Relaxed surfaces of BaRu2As2 (I4/mmm)

Miller indices refer to the conventional cell with roughly a = 4.2 Å, c = 12.2 Å. A slab's termination, or an adsorbate's site, needn't be the most stable one. Unless it was free, the lattice is the bulk crystal's, which may come from another functional.

A (001) slab (12 As, 6 Ba and 12 Ru atoms), relaxed in r2SCAN:
30
Lattice="5.8872 0 0 0 5.8872 0 0 0 34.3936" pbc="T T F"
Ba 0 0 8.324
As 2.944 0 9.721
As 0 2.944 9.72
Ru 1.484 1.484 10.99
Ru 4.403 1.484 10.99
Ru 1.484 4.403 10.99
Ru 4.403 4.403 10.99
As 0 0 12.204
As 2.944 2.944 12.22
Ba 2.944 0 14.098
Ba 0 2.944 14.09
As 0 0 15.964
As 2.944 2.944 15.969
Ru 1.468 1.472 17.197
Ru 4.419 1.472 17.197
Ru 1.468 4.415 17.197
Ru 4.419 4.415 17.197
As 2.944 0 18.424
As 0 2.944 18.429
Ba 0 0 20.304
Ba 2.944 2.944 20.296
As 2.944 0 22.174
As 0 2.944 22.19
Ru 1.484 1.46 23.403
Ru 4.403 1.46 23.403
Ru 1.484 4.427 23.403
Ru 4.403 4.427 23.403
As 0 0 24.673
As 2.944 2.944 24.672
Ba 0 2.944 26.069

A (112) slab (12 As, 6 Ba and 12 Ru atoms), relaxed in r2SCAN:
30
Lattice="5.8872 0 0 0 6.8614 0 0 0 30.7005" pbc="T T F"
As 0 3.728 7.958
Ba 2.944 5.63 8.475
Ru 1.602 2.227 8.849
Ru 4.285 2.227 8.849
As 0 0.463 9.444
As 2.944 2.729 10.759
Ru 1.46 0.891 11.334
Ru 4.427 0.891 11.334
Ba 0 4.341 11.35
As 2.944 6.038 12.144
As 0 1.371 13.201
Ru 1.479 6.498 14.013
Ru 4.408 6.498 14.013
Ba 2.944 3.074 14.06
As 0 4.773 14.826
As 2.944 0.11 15.875
Ba 0 1.809 16.64
Ru 1.465 5.247 16.687
Ru 4.422 5.247 16.687
As 2.944 3.512 17.5
As 0 5.706 18.557
Ba 2.944 0.542 19.351
Ru 1.483 3.992 19.367
Ru 4.404 3.992 19.367
As 0 2.154 19.942
As 2.944 4.42 21.257
Ru 1.341 2.656 21.852
Ru 4.546 2.656 21.852
Ba 0 6.114 22.226
As 2.944 1.155 22.742

A (101) slab (8 As, 4 Ba and 8 Ru atoms), relaxed in r2SCAN:
20
Lattice="4.1628 0 0 -2.0814 6.538 0 0 0 30.3934" pbc="T T F"
As 2.081 1.245 7.908
Ru 0 2.264 8.429
Ba 2.081 5.312 9.134
Ru 2.081 1.637 10.283
As 0 2.827 10.726
As 0 6.327 11.835
Ru 0 0.945 12.237
Ba 2.081 3.907 13.226
Ru 2.081 0.279 14.209
As 0 1.447 14.597
As 0 5.002 15.797
Ru 2.081 6.171 16.184
Ba 2.081 2.543 17.167
Ru 0 5.505 18.156
As 0 0.123 18.559
As 0 3.623 19.667
Ru 2.081 4.813 20.111
Ba 2.081 1.137 21.259
Ru 0 4.185 21.965
As 2.081 5.204 22.485

A (103) slab (10 As, 5 Ba and 10 Ru atoms), relaxed in r2SCAN:
25
Lattice="4.1628 0 0 -2.0814 8.798 0 0 0 28.9966" pbc="T T F"
Ru 2.082 2.23 8.093
As 0 8.68 8.506
As 0 3.144 8.676
Ba 2.081 6.005 8.759
Ru 0 0.798 9.423
Ru 0 8.033 10.845
As 0 5.681 11.422
Ba 2.082 2.882 11.507
As 0 0.098 11.726
Ru 2.081 6.538 12.29
Ru 0 5.068 13.757
As 0 2.735 14.37
Ba 0 8.732 14.498
As 2.081 5.932 14.627
Ru 2.082 3.599 15.24
Ru 0 2.129 16.707
As 2.082 8.568 17.271
Ba 0 5.785 17.49
As 2.082 2.985 17.575
Ru 2.081 0.633 18.152
Ru 2.081 7.869 19.573
Ba 0 2.662 20.238
As 2.081 5.523 20.321
As 0 8.785 20.491
Ru 0 6.437 20.904

A (307) slab (20 As, 10 Ba and 20 Ru atoms), relaxed in r2SCAN:
50
Lattice="4.1628 0 0 -2.0814 23.6221 0 0 0 26.5981" pbc="T T F"
As 0 6.447 7.996
Ru 0 23.607 8.284
Ba 2.081 3.826 8.552
As 0 0.955 8.772
Ru 2.081 7.247 8.838
As 0 21.319 8.958
Ru 2.082 14.849 9.378
Ba 2.081 18.684 9.509
As 0 15.825 9.816
Ru 2.081 22.335 9.769
As 2.081 12.584 10.112
Ru 0 6.047 10.383
Ba 0 9.866 10.502
Ru 0 13.595 10.895
As 2.081 7.019 11.189
As 0 3.793 11.257
Ru 0 20.95 11.355
Ba 2.081 1.023 11.632
Ru 2.081 4.754 12.016
As 2.082 21.911 12.14
As 0 18.683 12.191
Ru 2.081 12.223 12.501
Ba 2.081 15.893 12.645
Ru 2.081 19.639 12.952
As 2.081 9.943 13.324
As 0 13.166 13.274
Ru 0 3.469 13.646
Ba 0 7.216 13.953
Ru 0 10.885 14.097
As 2.081 4.425 14.408
As 0 1.197 14.458
Ru 0 18.355 14.582
Ba 0 22.086 14.966
Ru 2.081 2.159 15.244
As 2.081 19.316 15.341
As 0 16.089 15.409
Ru 2.081 9.513 15.703
Ba 2.081 13.243 16.096
Ru 2.081 17.062 16.215
As 0 10.524 16.486
Ru 0 0.773 16.829
As 2.081 7.284 16.782
Ba 0 4.425 17.089
Ru 0 8.26 17.22
As 2.081 1.789 17.64
Ru 0 15.862 17.76
As 2.081 22.154 17.826
Ba 0 19.283 18.046
Ru 0 23.124 18.314
As 2.081 16.662 18.602

A (102) slab (12 As, 6 Ba and 12 Ru atoms), relaxed in r2SCAN:
30
Lattice="4.1628 0 0 0 14.9322 0 0 0 25.808" pbc="T T F"
As 0 6.817 7.944
Ba 2.081 4.219 8.675
Ru 2.081 7.671 8.723
Ru 2.081 0.365 8.78
As 0 1.366 9.145
As 2.081 13.088 9.663
Ba 0 10.407 10.221
Ru 0 6.581 10.349
Ru 0 14.152 10.375
As 2.081 7.61 11.089
As 0 4.386 11.355
Ba 2.081 1.639 11.974
Ru 2.081 5.403 12.047
Ru 2.081 12.898 12.07
As 0 13.891 12.779
As 2.081 10.674 13.029
Ru 0 11.667 13.738
Ru 0 4.23 13.761
Ba 0 7.994 13.834
As 2.081 5.247 14.453
As 0 2.023 14.719
Ru 2.081 10.412 15.433
Ru 2.081 3.051 15.459
Ba 2.081 14.158 15.587
As 0 11.477 16.145
As 2.081 8.266 16.663
Ru 0 9.267 17.028
Ru 0 1.961 17.085
Ba 0 5.414 17.133
As 2.081 2.816 17.864

A (305) slab (18 As, 9 Ba and 18 Ru atoms), relaxed in r2SCAN:
45
Lattice="4.1628 0 0 -2.0814 21.308 0 0 0 27.2912" pbc="T T F"
As 0 7.135 7.949
Ru 2.081 8.059 8.643
Ba 2.081 4.619 8.918
As 2.081 13.593 9.11
Ru 2.081 0.814 9.307
As 0 1.84 9.602
Ru 0 14.499 9.811
Ba 0 10.943 9.865
Ru 0 7.115 10.369
As 0 19.987 10.356
As 2.081 8.205 11.004
Ru 2.081 21.102 10.985
Ba 2.081 17.343 11.113
Ru 2.081 13.539 11.515
As 0 5.023 11.583
Ru 2.081 6.097 12.182
As 0 14.627 12.177
Ba 2.081 2.338 12.41
As 2.081 11.434 12.686
Ru 0 19.987 12.769
Ru 0 12.495 13.299
As 2.081 21.032 13.4
Ba 0 8.783 13.646
As 0 17.843 13.891
Ru 0 5.072 13.993
Ru 2.081 18.888 14.523
As 2.081 6.133 14.605
Ba 2.081 15.229 14.881
As 0 2.94 15.115
Ru 2.081 11.47 15.109
As 0 12.544 15.709
Ru 2.081 4.028 15.776
Ba 2.082 0.224 16.178
As 2.081 9.362 16.287
Ru 0 17.773 16.307
Ru 0 10.452 16.922
As 2.081 18.888 16.935
Ba 0 6.624 17.427
Ru 0 3.068 17.48
As 0 15.727 17.689
Ru 2.082 16.753 17.984
As 2.081 3.974 18.181
Ba 2.081 12.948 18.374
Ru 2.082 9.508 18.648
As 0 10.432 19.342

A (213) slab (14 As, 7 Ba and 14 Ru atoms), relaxed in r2SCAN:
35
Lattice="6.8614 0 0 1.2628 9.2224 0 0 0 26.8328" pbc="T T F"
Ru 2.096 0.92 8.191
Ba 5.724 2.187 8.24
As 1.688 8.357 8.236
As 3.717 5.009 8.359
Ru 2.182 3.343 8.884
Ru 2.14 6.324 9.53
Ba 5.562 7.622 9.761
As 7.26 4.643 9.918
As 2.732 1.495 10.351
Ru 2.153 9.104 10.442
Ru 0.872 2.712 11.325
As 6.021 1.056 11.653
Ba 4.329 4.134 11.743
As 2.637 7.149 11.774
Ru 0.894 5.511 12.125
Ru 7.76 8.328 12.979
As 6.021 6.684 13.319
Ba 3.073 0.519 13.416
As 1.388 3.576 13.514
Ru 6.51 1.932 13.854
Ru 6.515 4.748 14.708
As 4.772 3.111 15.059
Ba 3.079 6.126 15.09
As 1.387 9.204 15.18
Ru 6.537 7.548 15.507
Ru 5.255 1.156 16.391
As 4.677 8.765 16.482
As 7.01 5.617 16.915
Ba 1.847 2.637 17.072
Ru 5.269 3.936 17.303
Ru 5.226 6.917 17.949
As 3.692 5.251 18.473
Ru 4.049 0.118 18.642
As 5.721 1.902 18.596
Ba 1.684 8.073 18.593

A (105) slab (24 As, 12 Ba and 24 Ru atoms), relaxed in r2SCAN:
60
Lattice="8.3257 0 0 -2.0814 12.1129 0 0 0 28.5802" pbc="T T F"
Ba -0.001 0.441 8.165
As 2.111 2.848 8.538
As 6.214 2.851 8.54
Ru 2.091 5.208 8.669
Ru 6.235 5.211 8.673
As 0.002 5.958 9.437
As 4.161 5.922 9.521
Ru 0 3.503 9.626
Ru 4.162 3.48 9.656
Ba 6.242 8.538 10.236
Ba 2.083 8.604 10.166
As 0.002 11.248 10.444
As 4.16 11.249 10.447
Ru 2.083 1.58 10.583
Ru 6.242 1.581 10.584
Ru 2.081 11.872 11.547
Ru 6.245 11.869 11.556
As 0 2.178 11.66
As 4.162 2.166 11.668
Ba 2.073 4.948 12.138
Ba 6.252 4.935 12.146
Ru -0.005 10.108 12.618
Ru 4.167 10.105 12.62
As 0.001 7.691 12.704
As 4.162 7.688 12.713
Ru 2.081 8.328 13.738
Ru 6.244 8.33 13.747
As 2.081 10.748 13.666
As 6.244 10.743 13.678
Ba 2.073 1.387 14.29
Ba 6.253 1.379 14.29
Ru 0 6.548 14.833
Ru 4.163 6.551 14.842
As 0 4.136 14.902
As 4.163 4.131 14.914
As 2.083 7.191 15.867
As 6.243 7.188 15.876
Ru 2.077 4.774 15.96
Ru 6.249 4.771 15.962
Ba -0.007 9.944 16.434
Ba 4.171 9.931 16.443
As 0 0.588 16.92
As 4.164 0.6 16.912
Ru 0 3.009 17.024
Ru 4.164 3.006 17.033
Ru 2.084 1.185 17.996
Ru 6.242 1.186 17.997
As 2.084 3.63 18.133
As 6.242 3.631 18.136
Ba 0.002 6.34 18.345
Ba 4.161 6.275 18.415
Ru 2.082 11.399 18.924
Ru 6.244 11.376 18.954
As 6.243 8.921 19.143
As 2.084 8.957 19.059
Ru 0.01 9.668 19.907
Ru 4.154 9.67 19.911
As 0.03 12.028 20.04
As 4.133 12.031 20.042
Ba 0.001 2.325 20.415

A (116) slab (14 As, 7 Ba and 14 Ru atoms), relaxed in r2SCAN:
35
Lattice="5.8872 0 0 0 10.7887 0 0 0 26.2644" pbc="T T F"
As 0 4.808 7.882
Ba 0 1.457 8.188
Ru 1.582 6.628 8.3
Ru 4.305 6.628 8.3
As 0 8.406 8.264
As 2.944 2.222 9.47
Ru 1.466 4.156 9.703
Ru 4.421 4.156 9.703
Ba 2.944 9.517 9.829
As 2.944 6.034 10.153
Ru 1.479 1.692 11.35
Ru 4.408 1.692 11.35
As 0 10.574 11.259
As 0 3.603 11.542
Ba 0 7.088 11.47
Ba 2.944 4.712 13.132
As 2.944 8.209 13.062
Ru 1.463 10.106 13.132
Ru 4.424 10.106 13.132
As 2.944 1.214 13.202
As 0 5.821 14.723
Ba 0 2.335 14.794
Ru 1.479 7.731 14.915
Ru 4.408 7.731 14.915
As 0 9.638 15.006
As 2.944 3.389 16.112
Ba 2.944 10.695 16.436
Ru 1.466 5.267 16.562
Ru 4.421 5.267 16.562
As 2.944 7.201 16.794
As 0 1.017 18.001
Ru 1.582 2.795 17.965
Ru 4.305 2.795 17.965
Ba 0 7.966 18.076
As 0 4.616 18.382

A (215) slab (14 As, 7 Ba and 14 Ru atoms), relaxed in r2SCAN:
35
Lattice="9.0408 0 0 -4.2489 7.9802 0 0 0 25.491" pbc="T T F"
As -1.346 6.388 7.932
Ru 5.55 5.513 8.11
Ba -0.628 2.894 8.265
As 4.171 7.378 8.646
Ru 1.696 0.234 8.869
As 4.789 3.556 9.223
Ru 2.58 2.607 9.488
Ba 5.253 0.05 9.712
Ru 3.599 5.465 10.144
As 1.349 4.627 10.165
Ru 8.764 0.177 10.897
As 2.019 0.92 11.122
Ba -1.951 5.494 11.164
As 7.439 2.063 11.595
Ru 0.692 2.853 11.663
Ru 1.665 5.504 12.401
As 3.921 6.344 12.38
Ba 4.249 2.877 12.745
Ru 6.833 0.251 13.09
As 0.328 7.392 13.111
Ru -1.235 2.902 13.828
As 1.059 3.692 13.896
Ba 1.408 0.261 14.327
As -2.562 4.835 14.369
Ru -0.267 5.578 14.594
Ru 4.899 0.29 15.347
As 7.148 1.128 15.326
Ba 3.245 5.705 15.779
Ru 5.918 3.148 16.003
As 3.709 2.198 16.268
Ru -2.239 5.521 16.622
As 0.078 6.357 16.845
Ba 0.085 2.861 17.226
Ru 2.948 0.241 17.381
As -3.446 7.347 17.559

A (314) slab (18 As, 9 Ba and 18 Ru atoms), relaxed in r2SCAN:
45
Lattice="6.8614 0 0 2.5256 12.9195 0 0 0 26.7046" pbc="T T F"
As 3.018 11.653 8.035
Ru 2.165 0.474 8.245
Ba 5.769 1.747 8.446
As 3.759 4.482 8.936
As 1.699 7.735 9.21
Ru 3.293 9.531 9.183
Ru 2.211 2.781 9.259
Ba 6.918 10.755 9.528
Ru 2.174 5.622 10.277
Ru 3.428 12.105 10.352
As 2.757 0.775 10.474
As 7.282 3.941 10.455
Ba 5.565 6.89 10.672
As 3.908 9.964 11.418
Ru 2.125 8.289 11.494
Ru 0.898 1.854 11.599
As 6.031 0.186 11.684
Ba 4.337 3.224 12.212
As 2.645 6.199 12.607
Ru 2.147 10.974 12.719
Ru 0.922 4.521 12.759
As 7.252 9.295 12.826
Ba 5.599 12.319 13.352
As 1.419 2.423 13.879
Ru 7.749 7.197 13.946
Ru 6.524 0.744 13.985
As 6.027 5.52 14.097
Ba 4.335 8.494 14.493
As 2.641 11.532 15.02
Ru 7.773 9.864 15.106
Ru 6.546 3.429 15.211
As 4.764 1.754 15.287
Ba 3.106 4.828 16.033
As 8.251 7.777 16.249
As 5.914 10.943 16.23
Ru 6.497 6.096 16.428
Ru 7.769 12.533 16.352
Ba 1.753 0.963 17.176
Ru 6.46 8.937 17.445
Ru 5.378 2.187 17.522
As 6.972 3.983 17.494
As 4.912 7.236 17.768
Ba 2.902 9.971 18.258
Ru 6.506 11.244 18.46
As 5.653 0.065 18.67
